Relaxed point defects in SnZr3O8 (P1)

Each is one defect in a periodic cell, named by the atoms that it adds and removes. Nearby atoms may have rearranged, and its site needn't be the most stable one. Unless it was free, the lattice is the bulk crystal's, which may come from another functional.

One interstitial Sn atom (O56Sn8Zr21, charge +3, atomic moments summing to 0.9 μB), loosely relaxed in r2SCAN:
85
Lattice="-6.0023 -5.1906 5.2494 -10.239 4.9525 -0.1631 -3.6513 -0.1109 -10.8389" pbc="T T T"
O -6.041 1.052 -10.576
Zr -10.397 2.222 -9.425
O -8.683 1.295 -8.895
O -11.851 3.823 -8.516
O -6.83 -1.263 -8.408
O -11.418 1.24 -7.945
O -6.224 1.329 -7.82
O -9.567 -1.649 -7.75
O -14.637 3.344 -7.736
O -9.576 3.304 -7.526
Zr -8.066 -2.848 -7.179
Zr -13.122 2.128 -7.168
Zr -7.913 2.201 -7.033
Zr -10.81 -0.393 -6.807
Zr -5.683 -0.299 -6.689
O -14.253 0.665 -6.357
O -9.162 -4.308 -6.288
O -9.154 0.783 -6.295
O -4.024 0.877 -6.129
O -12.334 -1.592 -5.83
O -7.234 -1.525 -5.706
O -12.383 3.486 -5.666
O -11.809 1.008 -5.336
O -6.822 1.065 -5.197
O -16.957 0.799 -5.102
O -9.975 -1.292 -5
O -15.114 -1.317 -4.937
O -4.841 -1.174 -4.895
O -9.908 3.886 -4.799
Sn -18.792 -0.279 -4.734
Sn -13.308 -0.154 -4.712
Sn -8.471 -0.031 -4.535
Sn -3.312 0.002 -4.349
Zr -11.201 -2.645 -4.059
Zr -6.186 -2.261 -3.952
Zr -11.168 2.506 -3.936
O -14.526 1.3 -3.724
O -9.492 -3.766 -3.559
Sn -15.935 -0.135 -3.505
O -9.458 1.381 -3.518
O -4.321 1.424 -3.385
O -12.764 -1.33 -3.15
O -7.643 -1.135 -3.026
O -12.695 3.818 -3.037
O -12.213 1.253 -2.539
O -7 1.381 -2.396
O -7.05 -3.628 -2.33
O -10.361 -1.684 -2.313
O -5.168 -1.558 -2.245
O -10.28 3.414 -2.208
Zr -8.854 -2.879 -1.676
Zr -13.851 2.205 -1.72
Zr -8.724 2.214 -1.654
Zr -11.618 -0.384 -1.39
Zr -6.445 -0.278 -1.283
Zr -1.27 -0.178 -1.202
Zr -16.887 -0.424 -1.101
O -15.066 0.717 -1.001
O -9.967 0.801 -0.873
O -4.822 0.966 -0.722
O -13.165 -1.554 -0.427
O -7.977 -1.49 -0.33
O -7.841 3.627 -0.301
O -2.803 -1.38 -0.228
O -12.706 1.018 0.093
O -7.62 1.018 0.157
O -7.718 -4.029 0.253
O -10.76 -1.326 0.384
O -10.673 3.844 0.422
O -5.546 -1.196 0.45
Sn -14.282 -0.125 0.776
Sn -9.232 -0.115 0.855
Sn -3.98 0.006 0.94
Zr -12.028 -2.624 1.341
Zr -6.846 -2.472 1.399
Zr -11.897 2.508 1.361
O -10.204 1.36 1.84
O -5.108 -3.633 1.862
O -13.494 -1.291 2.251
O -8.359 -1.224 2.33
O -7.803 -3.723 2.935
O -12.908 1.29 2.914
O -11.083 -1.667 3.106
Zr -9.537 -2.9 3.662
Zr -12.336 -0.381 3.941

One interstitial Sn atom (O56Sn8Zr21, charge +1, atomic moments summing to 0.9 μB), loosely relaxed in r2SCAN:
85
Lattice="-6.0023 -5.1906 5.2494 -10.239 4.9525 -0.1631 -3.6513 -0.1109 -10.8389" pbc="T T T"
O -6.046 1.066 -10.569
Zr -10.448 2.301 -9.386
O -8.704 1.294 -8.892
O -11.933 3.752 -8.452
O -6.869 -1.29 -8.418
O -11.479 1.158 -7.964
O -6.211 1.235 -7.853
O -9.591 -1.715 -7.721
O -14.7 3.281 -7.672
O -9.596 3.219 -7.499
Zr -8.043 -2.871 -7.183
Zr -13.138 2.084 -7.156
Zr -7.885 2.171 -7.063
Zr -10.795 -0.403 -6.829
Zr -5.696 -0.324 -6.67
O -14.259 0.615 -6.382
O -9.172 -4.282 -6.264
O -9.121 0.724 -6.334
O -12.292 -1.602 -5.849
O -7.267 -1.539 -5.695
O -12.423 3.525 -5.702
O -11.753 1.06 -5.395
O -15.273 -1.624 -5.21
O -6.859 1.109 -5.229
O -16.895 0.788 -5.115
O -10.007 -1.249 -4.952
O -9.97 3.941 -4.885
O -4.979 -0.943 -4.799
Sn -18.723 -0.274 -4.706
Sn -13.138 -0.172 -4.659
Sn -8.48 -0.016 -4.532
Sn -3.291 0.046 -4.39
Zr -11.146 -2.69 -4.035
Zr -11.191 2.574 -3.983
Zr -6.203 -2.235 -3.897
Sn -15.486 -0.062 -3.67
O -14.613 1.844 -3.75
O -9.432 -3.752 -3.557
O -9.466 1.445 -3.571
O -12.619 -1.505 -3.072
O -7.681 -1.073 -2.978
O -12.702 3.867 -3.047
O -12.257 1.211 -2.635
O -7.05 -3.644 -2.36
O -7.002 1.444 -2.409
O -10.296 -1.679 -2.283
O -10.329 3.434 -2.221
O -5.25 -1.46 -2.104
Zr -13.889 2.269 -1.795
Zr -8.806 -2.87 -1.659
Zr -8.755 2.246 -1.686
Zr -16.893 -0.46 -1.352
Zr -11.621 -0.394 -1.422
Zr -6.494 -0.196 -1.242
Zr -1.278 -0.14 -1.171
O -15.052 0.698 -1.119
O -10.01 -4.31 -0.935
O -9.973 0.815 -0.913
O -4.793 0.958 -0.759
O -13.181 -1.542 -0.448
O -8.012 3.692 -0.358
O -7.996 -1.467 -0.3
O -2.826 -1.352 -0.241
O -12.72 1.039 0.053
O -7.674 -4.035 0.178
O -7.658 1.086 0.151
O -10.783 -1.278 0.36
O -5.61 -1.12 0.525
O -10.713 3.922 0.487
Sn -14.316 -0.119 0.698
Sn -9.238 -0.087 0.852
Sn -3.992 0.028 0.943
Zr -12.039 -2.59 1.304
Zr -11.924 2.517 1.349
Zr -6.861 -2.485 1.387
O -10.292 -3.695 1.811
O -5.11 -3.633 1.822
O -10.228 1.383 1.805
O -13.529 -1.276 2.202
O -8.375 -1.239 2.311
O -7.825 -3.714 2.933
O -12.913 1.277 2.885
O -11.075 -1.628 2.997
Zr -9.57 -2.861 3.645
Zr -12.347 -0.42 3.929

O in place of one Zr atom (O57Sn7Zr20, charge -2), loosely relaxed in r2SCAN:
84
Lattice="-6.0023 -5.1906 5.2494 -10.239 4.9525 -0.1631 -3.6513 -0.1109 -10.8389" pbc="T T T"
O -6.089 1.045 -10.612
Zr -10.401 2.518 -9.397
O -8.717 1.355 -8.93
O -6.83 -1.288 -8.451
O -11.961 3.714 -8.497
O -11.384 1.224 -7.894
O -6.371 1.26 -7.868
O -14.681 3.318 -7.745
O -9.588 -1.713 -7.634
Zr -13.084 2.137 -7.178
Zr -7.994 -2.939 -7.129
Zr -7.987 2.235 -7.046
Zr -15.978 -0.449 -6.868
Zr -10.857 -0.41 -6.737
Zr -5.728 -0.314 -6.718
O -14.281 0.7 -6.378
O -9.216 -4.348 -6.345
O -9.181 0.79 -6.264
O -12.388 -1.59 -5.77
O -7.232 -1.469 -5.761
O -12.331 3.567 -5.816
O -17.125 0.965 -5.51
O -11.93 0.998 -5.287
O -6.82 1.116 -5.223
O -15.14 -1.298 -5.014
O -9.885 3.812 -4.966
O -10.01 -1.247 -4.855
O -4.809 -1.067 -4.926
Sn -18.668 -0.202 -4.695
Sn -13.525 -0.147 -4.591
Sn -8.396 -0.058 -4.526
Sn -3.197 0.059 -4.439
Zr -11.196 -2.739 -4.047
Zr -11.131 2.524 -4.035
Zr -6.102 -2.507 -3.93
O -9.727 -3.937 -3.719
O -14.481 1.385 -3.7
O -9.414 1.379 -3.54
O -12.676 -1.286 -3.081
O -7.455 -1.109 -3.105
O -12.646 3.817 -3.118
O -6.935 -3.918 -2.727
O -12.109 1.286 -2.498
O -15.539 -1.765 -2.368
O -6.978 1.384 -2.399
O -10.236 3.422 -2.279
O -5.166 -1.615 -2.196
O -10.575 -2.099 -2.015
Zr -13.851 2.16 -1.795
Zr -8.673 2.23 -1.661
Zr -16.828 -0.349 -1.535
O -9.57 -2.858 -1.33
Zr -6.487 -0.353 -1.283
Zr -11.625 -0.343 -1.316
Zr -1.236 -0.213 -1.213
O -15.068 0.728 -1.023
O -10.117 -4.185 -0.928
O -9.875 0.721 -0.948
O -4.795 0.879 -0.8
O -13.166 -1.553 -0.419
O -2.753 -1.404 -0.26
O -7.849 3.685 -0.319
O -7.863 -1.393 -0.149
O -12.712 0.991 0.057
O -7.585 1.169 0.171
O -7.505 -4.134 0.275
O -10.573 3.814 0.386
O -10.817 -1.165 0.505
O -5.478 -1.249 0.48
Sn -14.347 -0.157 0.736
Sn -9.123 -0.097 0.853
Sn -4.01 0.026 0.945
Zr -11.997 -2.604 1.339
Zr -11.861 2.532 1.311
Zr -6.855 -2.498 1.398
O -10.247 -3.712 1.793
O -10.16 1.376 1.792
O -5.085 -3.655 1.875
O -13.513 -1.301 2.236
O -8.38 -1.234 2.418
O -12.859 1.269 2.79
O -7.82 -3.744 2.94
O -11.113 -1.713 3.13
Zr -9.538 -2.902 3.682

O in place of one Zr atom (O57Sn7Zr20, charge -4), loosely relaxed in r2SCAN:
84
Lattice="-6.0023 -5.1906 5.2494 -10.239 4.9525 -0.1631 -3.6513 -0.1109 -10.8389" pbc="T T T"
O -5.922 0.984 -10.448
Zr -10.372 2.451 -9.418
O -8.692 1.278 -8.873
O -6.775 -1.226 -8.463
O -11.898 3.724 -8.505
O -11.338 1.29 -7.807
O -6.24 1.372 -7.726
O -14.626 3.331 -7.745
O -9.571 -1.706 -7.615
Zr -13.097 2.094 -7.161
Zr -8.009 -2.901 -7.067
Zr -7.97 2.174 -7.029
Zr -10.823 -0.396 -6.721
Zr -5.634 -0.3 -6.696
O -14.329 0.715 -6.338
O -9.259 -4.275 -6.234
O -9.139 0.773 -6.188
O -12.376 -1.596 -5.788
O -7.177 -1.427 -5.795
O -12.299 3.52 -5.787
O -17.124 0.923 -5.409
O -11.972 0.978 -5.263
O -15.14 -1.384 -5.093
O -6.788 1.082 -5.116
O -10.005 -1.246 -4.914
O -4.785 -1.177 -4.906
O -9.887 3.806 -4.933
Sn -18.697 -0.235 -4.696
Sn -13.564 -0.196 -4.615
Sn -8.37 -0.087 -4.392
Sn -3.231 0.048 -4.442
Zr -11.198 -2.662 -4.014
Zr -11.18 2.515 -3.988
Zr -6.043 -2.495 -3.912
O -14.602 1.196 -3.632
O -9.49 1.408 -3.557
O -9.588 -3.87 -3.514
O -7.849 -1.715 -3.308
O -12.746 -1.336 -3.139
O -12.666 3.849 -3.123
O -7.057 -3.902 -2.474
O -12.204 1.298 -2.521
O -15.472 -1.786 -2.39
O -7.474 0.42 -2.37
O -5.206 -1.68 -2.285
O -6.751 1.7 -2.251
O -10.362 -1.707 -2.222
O -10.256 3.416 -2.229
Zr -13.994 2.216 -1.791
Zr -8.674 -2.829 -1.709
Zr -8.681 2.126 -1.653
Zr -16.763 -0.508 -1.482
Zr -11.642 -0.344 -1.412
Zr -1.25 -0.179 -1.193
O -15.097 0.699 -0.978
O -9.966 -4.286 -0.928
O -10.026 0.838 -0.866
O -4.622 1.035 -0.731
O -13.156 -1.564 -0.463
O -7.892 3.707 -0.372
O -2.747 -1.398 -0.287
O -8.169 -1.623 -0.146
O -12.74 1.005 0.124
O -7.55 -4.101 0.162
O -7.753 1.261 0.293
O -10.824 -1.148 0.42
O -10.589 3.822 0.426
O -5.419 -1.407 0.558
Sn -14.35 -0.128 0.757
Sn -9.15 -0.084 0.821
Sn -4.038 -0.015 0.855
Zr -11.965 -2.541 1.26
Zr -11.878 2.523 1.321
Zr -6.818 -2.459 1.383
O -10.223 -3.648 1.725
O -10.199 1.336 1.865
O -5.139 -3.742 1.987
O -13.484 -1.247 2.196
O -8.292 -1.132 2.387
O -7.825 -3.731 2.94
O -12.878 1.324 2.862
O -11.065 -1.584 3.026
Zr -9.565 -2.849 3.628
Zr -12.367 -0.354 3.954

O in place of one Zr atom (O57Sn7Zr20, charge -6), loosely relaxed in r2SCAN:
84
Lattice="-6.0023 -5.1906 5.2494 -10.239 4.9525 -0.1631 -3.6513 -0.1109 -10.8389" pbc="T T T"
O -5.993 1.041 -10.565
Zr -10.345 2.456 -9.403
O -8.706 1.218 -8.87
O -6.697 -1.284 -8.511
O -11.85 3.78 -8.529
O -6.234 1.286 -7.89
O -11.276 1.304 -7.787
O -14.541 3.285 -7.776
O -9.442 -1.679 -7.651
Zr -7.858 -2.887 -7.11
Zr -13.063 2.041 -7.134
Zr -7.852 2.246 -7.085
Zr -5.544 -0.291 -6.774
Zr -10.737 -0.394 -6.731
O -9.178 -4.218 -6.254
O -14.328 0.677 -6.331
O -9.112 0.887 -6.147
O -12.331 -1.569 -5.833
O -7.055 -1.444 -5.828
O -12.262 3.505 -5.825
O -17.054 0.931 -5.412
O -11.998 0.986 -5.281
O -6.682 1.097 -5.342
O -15.131 -1.405 -5.1
O -9.783 3.629 -4.995
O -9.935 -1.206 -4.948
O -4.708 -1.148 -4.941
Sn -18.655 -0.136 -4.672
Sn -13.592 -0.164 -4.593
Sn -3.161 0.087 -4.478
Sn -8.342 0.12 -4.39
Zr -11.233 -2.607 -4.113
Zr -11.207 2.536 -4.001
Zr -6.008 -2.417 -3.931
O -9.537 -3.698 -3.585
O -14.677 1.207 -3.626
O -9.802 1.164 -3.389
O -7.734 -1.424 -3.286
O -12.851 -1.422 -3.236
O -12.642 3.849 -3.14
O -7.317 1.352 -2.875
O -12.332 1.283 -2.546
O -7.149 -3.772 -2.43
O -15.462 -1.773 -2.404
O -10.624 -1.818 -2.283
O -5.178 -1.617 -2.313
O -10.159 3.46 -2.307
Zr -8.775 -2.488 -1.808
Zr -14.024 2.232 -1.719
Zr -8.779 1.992 -1.566
Zr -16.782 -0.454 -1.514
O -9.202 -0.152 -1.278
Zr -11.402 -0.124 -1.322
Zr -1.151 -0.183 -1.213
O -9.823 -4.233 -0.978
O -15.137 0.679 -0.984
O -4.703 0.983 -0.716
O -13.058 -1.529 -0.492
O -10.555 1.613 -0.493
O -7.899 3.657 -0.389
O -2.656 -1.382 -0.346
O -8.07 -1.952 0.029
O -12.855 1.018 0.115
O -7.699 1.225 0.282
O -7.309 -4.344 0.394
O -5.256 -1.58 0.477
O -10.805 -1.096 0.519
O -10.609 4.041 0.502
Sn -14.339 -0.22 0.717
Sn -9.011 -0.214 0.816
Sn -3.999 -0.068 0.857
Zr -11.663 2.403 1.195
Zr -11.989 -2.602 1.303
Zr -6.685 -2.585 1.434
O -10.217 -3.69 1.758
O -10.047 1.226 1.93
O -5.061 -3.84 2.027
O -13.388 -1.22 2.189
O -8.182 -1.158 2.42
O -12.752 1.305 2.841
O -7.782 -3.73 2.974
O -11.105 -1.747 3.106
Zr -9.534 -2.933 3.702
Zr -12.365 -0.404 3.939

O in place of one Zr atom (O57Sn7Zr20, charge -1, atomic moments summing to 0.9 μB), loosely relaxed in r2SCAN:
84
Lattice="-6.0023 -5.1906 5.2494 -10.239 4.9525 -0.1631 -3.6513 -0.1109 -10.8389" pbc="T T T"
O -6.099 1.037 -10.624
Zr -10.395 2.517 -9.396
O -8.699 1.356 -8.935
O -11.952 3.726 -8.489
O -6.847 -1.265 -8.433
O -11.384 1.228 -7.893
O -6.332 1.298 -7.848
O -14.677 3.356 -7.736
O -9.602 -1.728 -7.631
Zr -13.083 2.14 -7.176
Zr -8.015 -2.95 -7.123
Zr -7.991 2.233 -7.048
Zr -15.972 -0.441 -6.858
Zr -10.857 -0.414 -6.739
Zr -5.773 -0.324 -6.72
O -14.279 0.707 -6.373
O -9.243 -4.348 -6.33
O -9.171 0.78 -6.265
O -12.387 -1.601 -5.776
O -7.231 -1.475 -5.759
O -12.341 3.564 -5.798
O -17.141 0.955 -5.492
O -11.923 0.987 -5.285
O -6.807 1.107 -5.232
O -15.129 -1.3 -5.015
O -9.889 3.807 -4.967
O -10.005 -1.265 -4.858
O -4.809 -0.984 -4.945
Sn -18.685 -0.219 -4.699
Sn -13.516 -0.154 -4.585
Sn -8.397 -0.067 -4.524
Sn -3.164 0.023 -4.372
Zr -11.213 -2.758 -4.089
Zr -11.112 2.503 -4.032
Zr -6.103 -2.518 -3.921
O -9.742 -3.959 -3.696
O -14.486 1.38 -3.7
O -9.414 1.369 -3.538
O -12.626 -1.288 -3.075
O -7.469 -1.126 -3.097
O -12.644 3.777 -3.083
O -6.948 -3.88 -2.691
O -12.115 1.285 -2.492
O -15.526 -1.759 -2.377
O -6.989 1.373 -2.41
O -10.23 3.422 -2.281
O -5.161 -1.606 -2.208
O -10.405 -2.052 -2.042
Zr -13.859 2.157 -1.793
Zr -8.674 2.232 -1.655
Zr -16.83 -0.35 -1.531
O -9.48 -2.856 -1.446
Zr -6.505 -0.36 -1.292
Zr -11.643 -0.314 -1.3
Zr -1.243 -0.232 -1.203
O -10.041 -4.001 -0.979
O -15.071 0.724 -1.017
O -9.885 0.733 -0.937
O -4.797 0.868 -0.822
O -13.16 -1.56 -0.417
O -7.841 3.676 -0.31
O -7.908 -1.416 -0.157
O -2.771 -1.413 -0.234
O -12.71 0.983 0.059
O -7.582 1.15 0.172
O -7.53 -4.136 0.259
O -10.577 3.796 0.384
O -10.806 -1.185 0.484
O -5.52 -1.246 0.478
Sn -14.356 -0.16 0.743
Sn -9.135 -0.087 0.867
Sn -4.031 0.012 0.925
Zr -12.015 -2.598 1.341
Zr -11.873 2.536 1.33
Zr -6.87 -2.507 1.402
O -10.245 -3.706 1.748
O -10.175 1.382 1.804
O -5.093 -3.658 1.879
O -13.515 -1.295 2.24
O -8.385 -1.235 2.417
O -12.866 1.281 2.801
O -7.844 -3.781 2.92
O -11.124 -1.72 3.125
Zr -9.546 -2.902 3.673

O in place of one Zr atom (O57Sn7Zr20, charge -3, atomic moments summing to 0.9 μB), loosely relaxed in r2SCAN:
84
Lattice="-6.0023 -5.1906 5.2494 -10.239 4.9525 -0.1631 -3.6513 -0.1109 -10.8389" pbc="T T T"
O -5.962 0.99 -10.476
Zr -10.379 2.471 -9.409
O -8.708 1.277 -8.881
O -6.779 -1.235 -8.473
O -11.904 3.747 -8.496
O -11.362 1.282 -7.824
O -14.632 3.333 -7.764
O -9.564 -1.698 -7.658
O -6.257 1.366 -7.733
Zr -13.102 2.11 -7.159
Zr -8.02 -2.915 -7.088
Zr -7.981 2.191 -7.04
Zr -10.853 -0.415 -6.753
Zr -5.627 -0.297 -6.705
O -14.331 0.729 -6.329
O -9.271 -4.276 -6.236
O -9.174 0.786 -6.218
O -12.395 -1.591 -5.784
O -7.186 -1.427 -5.813
O -12.285 3.515 -5.781
O -17.134 0.941 -5.414
O -11.953 0.964 -5.252
O -15.143 -1.369 -5.089
O -6.803 1.065 -5.077
O -10.013 -1.298 -4.979
O -4.775 -1.181 -4.927
O -9.871 3.769 -4.934
Sn -18.702 -0.214 -4.687
Sn -13.569 -0.178 -4.606
Sn -8.412 -0.129 -4.513
Sn -3.219 0.042 -4.452
Zr -11.223 -2.659 -4.021
Zr -11.16 2.487 -3.985
Zr -6.045 -2.478 -3.92
O -14.616 1.213 -3.621
O -9.591 -3.837 -3.524
O -9.412 1.332 -3.496
O -7.818 -1.601 -3.268
O -12.767 -1.339 -3.135
O -12.64 3.84 -3.136
O -7.072 -3.862 -2.469
O -12.204 1.299 -2.516
O -15.483 -1.78 -2.396
O -10.37 -1.68 -2.256
O -5.196 -1.648 -2.3
O -7.383 0.563 -2.278
O -10.25 3.395 -2.228
O -6.629 1.666 -2.082
Zr -14.012 2.221 -1.779
Zr -8.689 -2.794 -1.717
Zr -8.734 2.183 -1.558
Zr -16.767 -0.485 -1.479
Zr -11.661 -0.341 -1.422
Zr -1.254 -0.18 -1.199
O -15.094 0.684 -0.965
O -9.975 -4.264 -0.924
O -10.042 0.855 -0.841
O -4.672 1.039 -0.733
O -13.145 -1.577 -0.457
O -7.892 3.73 -0.359
O -2.734 -1.405 -0.291
O -8.129 -1.576 -0.171
O -12.733 0.973 0.142
O -7.55 -4.096 0.161
O -7.777 1.284 0.29
O -10.8 -1.185 0.391
O -10.574 3.817 0.416
O -5.386 -1.455 0.508
Sn -14.337 -0.17 0.771
Sn -9.156 -0.083 0.843
Sn -4.051 -0.02 0.856
Zr -11.918 -2.544 1.25
Zr -11.883 2.519 1.308
Zr -6.808 -2.468 1.36
O -10.228 -3.676 1.744
O -10.211 1.326 1.873
O -5.142 -3.776 1.984
O -13.489 -1.368 2.211
O -8.304 -1.155 2.38
O -12.895 1.286 2.841
O -7.824 -3.735 2.94
O -11.053 -1.589 3.024
Zr -9.549 -2.865 3.647
Zr -12.35 -0.352 3.962

O in place of one Zr atom (O57Sn7Zr20, charge -5, atomic moments summing to 0.9 μB), loosely relaxed in r2SCAN:
84
Lattice="-6.0023 -5.1906 5.2494 -10.239 4.9525 -0.1631 -3.6513 -0.1109 -10.8389" pbc="T T T"
O -5.963 1.035 -10.544
Zr -10.324 2.437 -9.408
O -8.671 1.226 -8.877
O -6.706 -1.278 -8.503
O -11.845 3.741 -8.52
O -6.206 1.306 -7.856
O -11.274 1.281 -7.8
O -14.56 3.273 -7.773
O -9.471 -1.687 -7.654
Zr -7.901 -2.899 -7.107
Zr -13.052 2.051 -7.145
Zr -7.857 2.202 -7.064
Zr -5.58 -0.324 -6.763
Zr -10.744 -0.402 -6.713
O -14.301 0.677 -6.336
O -9.191 -4.232 -6.249
O -9.098 0.846 -6.162
O -12.327 -1.582 -5.793
O -7.108 -1.449 -5.799
O -12.266 3.5 -5.81
O -17.059 0.933 -5.425
O -11.976 0.982 -5.288
O -6.687 1.079 -5.319
O -15.107 -1.394 -5.079
O -9.824 3.69 -4.999
O -9.925 -1.22 -4.925
O -4.733 -1.173 -4.939
Sn -18.636 -0.184 -4.693
Sn -13.561 -0.164 -4.575
Sn -3.189 0.056 -4.459
Sn -8.317 0.067 -4.382
Zr -11.188 -2.62 -4.07
Zr -11.206 2.527 -4.005
Zr -6.029 -2.43 -3.921
O -9.524 -3.771 -3.581
O -14.66 1.213 -3.632
O -9.706 1.256 -3.469
O -7.757 -1.456 -3.205
O -12.741 -1.343 -3.153
O -12.645 3.855 -3.134
O -7.261 1.324 -2.825
O -12.311 1.289 -2.562
O -7.096 -3.849 -2.492
O -15.429 -1.794 -2.403
O -5.179 -1.625 -2.31
O -10.167 3.512 -2.332
O -10.471 -1.823 -2.231
Zr -8.705 -2.742 -1.77
Zr -8.716 2.13 -1.652
Zr -14.027 2.226 -1.736
Zr -16.75 -0.507 -1.511
Zr -11.504 -0.207 -1.36
Zr -1.173 -0.167 -1.212
O -9.378 0.115 -1.217
O -9.863 -4.31 -0.982
O -15.131 0.678 -0.983
O -4.679 0.988 -0.73
O -10.562 1.642 -0.595
O -13.08 -1.557 -0.462
O -7.87 3.69 -0.379
O -2.657 -1.399 -0.332
O -8.079 -1.789 -0.065
O -12.836 0.993 0.12
O -7.423 -4.229 0.263
O -7.718 1.253 0.276
O -5.273 -1.556 0.485
O -10.82 -1.079 0.51
O -10.589 3.983 0.477
Sn -14.348 -0.209 0.741
Sn -9.033 -0.177 0.849
Sn -3.992 -0.063 0.843
Zr -11.706 2.425 1.221
Zr -11.988 -2.61 1.315
Zr -6.719 -2.542 1.4
O -10.21 -3.676 1.739
O -10.08 1.252 1.903
O -5.099 -3.821 2.011
O -13.445 -1.263 2.225
O -8.211 -1.172 2.422
O -12.785 1.297 2.831
O -7.787 -3.73 2.947
O -11.105 -1.734 3.101
Zr -9.525 -2.913 3.698
Zr -12.335 -0.377 3.952

O in place of one Zr atom (O57Sn7Zr20, charge +1, atomic moments summing to 2.5 μB), loosely relaxed in r2SCAN:
84
Lattice="-6.0023 -5.1906 5.2494 -10.239 4.9525 -0.1631 -3.6513 -0.1109 -10.8389" pbc="T T T"
O -6.105 1.046 -10.616
Zr -10.348 2.476 -9.396
O -8.669 1.338 -8.923
O -11.868 3.803 -8.461
O -6.847 -1.265 -8.422
O -11.383 1.266 -7.885
O -6.259 1.317 -7.873
O -14.637 3.406 -7.756
O -9.593 -1.704 -7.653
Zr -13.097 2.134 -7.165
Zr -8.037 -2.911 -7.112
Zr -7.955 2.204 -7.032
Zr -15.957 -0.46 -6.865
Zr -10.861 -0.395 -6.753
Zr -5.761 -0.311 -6.737
O -14.31 0.738 -6.353
O -9.169 0.772 -6.267
O -9.32 -4.254 -6.192
O -12.406 -1.599 -5.776
O -7.196 -1.485 -5.76
O -12.319 3.545 -5.778
O -17.113 0.926 -5.369
O -11.944 0.983 -5.28
O -6.814 1.096 -5.253
O -15.121 -1.319 -5.025
O -4.77 -0.985 -4.959
O -9.882 3.785 -4.955
O -10.021 -1.26 -4.888
Sn -18.649 -0.335 -4.759
Sn -13.547 -0.126 -4.587
Sn -8.408 -0.066 -4.52
Sn -3.132 0.048 -4.36
Zr -11.348 -2.635 -4.153
Zr -6.028 -2.419 -4.011
Zr -11.137 2.487 -4.003
O -9.627 -3.851 -3.87
O -14.541 1.356 -3.667
O -9.441 1.353 -3.526
O -12.644 -1.289 -3.101
O -7.457 -1.149 -3.127
O -12.662 3.771 -3.076
O -7.02 -3.831 -2.636
O -12.149 1.278 -2.481
O -15.485 -1.782 -2.361
O -6.997 1.354 -2.428
O -10.224 3.445 -2.267
O -5.191 -1.628 -2.223
O -10.376 -2.022 -2.132
Zr -13.886 2.149 -1.77
Zr -8.679 2.21 -1.671
O -9.472 -2.892 -1.569
Zr -16.775 -0.465 -1.439
Zr -6.521 -0.365 -1.286
Zr -11.638 -0.32 -1.289
Zr -1.278 -0.242 -1.207
O -10.083 -3.943 -0.954
O -15.098 0.725 -0.974
O -9.902 0.746 -0.919
O -4.804 0.856 -0.822
O -13.157 -1.56 -0.419
O -7.839 3.658 -0.325
O -7.922 -1.435 -0.175
O -2.776 -1.413 -0.232
O -12.721 0.975 0.088
O -7.51 -4.141 0.23
O -7.572 1.138 0.182
O -10.595 3.791 0.389
O -5.507 -1.285 0.459
O -10.793 -1.208 0.459
Sn -14.356 -0.164 0.779
Sn -9.132 -0.097 0.861
Sn -4.035 -0.012 0.913
Zr -12.014 -2.608 1.327
Zr -11.881 2.515 1.346
Zr -6.875 -2.505 1.397
O -10.258 -3.719 1.753
O -10.176 1.376 1.822
O -5.118 -3.704 1.957
O -13.504 -1.302 2.247
O -8.374 -1.227 2.417
O -7.856 -3.794 2.904
O -12.881 1.3 2.86
O -11.111 -1.708 3.104
Zr -9.56 -2.916 3.657

O in place of one Sn atom (O57Sn6Zr21, charge -2), loosely relaxed in r2SCAN:
84
Lattice="-6.0023 -5.1906 5.2494 -10.239 4.9525 -0.1631 -3.6513 -0.1109 -10.8389" pbc="T T T"
O -6.052 1.081 -10.546
Zr -10.415 2.486 -9.515
O -13.071 4.384 -9.457
O -8.691 1.352 -8.939
O -12.207 3.478 -8.704
O -6.824 -1.249 -8.415
O -11.395 1.253 -7.919
O -6.277 1.36 -7.788
O -14.757 3.216 -7.656
O -9.587 -1.691 -7.641
Zr -13.104 2.087 -7.14
Zr -7.99 2.264 -7.097
Zr -8.008 -2.953 -7.018
Zr -16.036 -0.467 -6.83
Zr -10.829 -0.373 -6.775
Zr -5.712 -0.298 -6.669
O -14.265 0.632 -6.397
O -9.29 -4.186 -6.261
O -9.178 0.87 -6.263
O -4.013 0.862 -6.199
O -12.375 -1.548 -5.836
O -12.276 3.582 -5.844
O -7.293 -1.409 -5.722
O -16.88 1.07 -5.62
O -11.972 1.052 -5.292
O -6.796 1.099 -5.193
O -15.102 -1.351 -5.034
O -4.856 -1.179 -4.868
O -10.049 -1.123 -4.927
O -9.877 3.902 -4.9
Sn -13.547 -0.14 -4.617
Sn -8.402 -0.034 -4.512
Sn -3.259 0.004 -4.447
Zr -11.195 -2.582 -4.027
Zr -6.111 -2.596 -4.011
Zr -11.139 2.548 -4.018
O -9.565 -3.506 -3.58
O -14.573 1.301 -3.641
O -9.432 1.408 -3.544
O -4.272 1.445 -3.459
O -12.8 -1.287 -3.107
O -7.595 -1.256 -3.057
O -12.679 3.793 -3.14
O -7.052 -3.816 -2.482
O -12.139 1.295 -2.547
O -15.655 -1.766 -2.424
O -7.004 1.299 -2.444
O -10.366 -1.593 -2.231
O -5.161 -1.603 -2.189
O -10.267 3.447 -2.213
Zr -8.83 -2.915 -1.839
Zr -13.815 2.216 -1.792
Zr -8.689 2.239 -1.663
Zr -16.709 -0.371 -1.418
Zr -11.64 -0.342 -1.383
Zr -6.447 -0.333 -1.308
Zr -1.111 -0.062 -1.116
O -15.061 0.787 -0.956
O -9.954 0.85 -0.86
O -4.771 0.89 -0.791
O -13.18 -1.535 -0.447
O -7.977 -1.502 -0.358
O -7.674 3.482 -0.411
O -2.648 -1.378 -0.204
O -12.72 1.031 0.036
O -7.637 -4.04 0.181
O -7.56 1.01 0.18
O -10.786 -1.249 0.419
O -5.531 -1.209 0.492
O -10.413 3.773 0.571
Sn -14.286 -0.094 0.81
Sn -9.178 -0.096 0.833
Sn -3.977 0.026 0.944
Zr -12.001 -2.605 1.337
Zr -6.828 -2.51 1.425
Zr -11.899 2.469 1.39
O -5.167 -3.671 1.917
O -10.245 1.283 1.857
O -13.527 -1.355 2.221
O -8.353 -1.239 2.318
O -12.995 1.17 2.666
O -7.848 -3.759 2.918
O -11.104 -1.709 3.085
Zr -9.55 -2.875 3.666
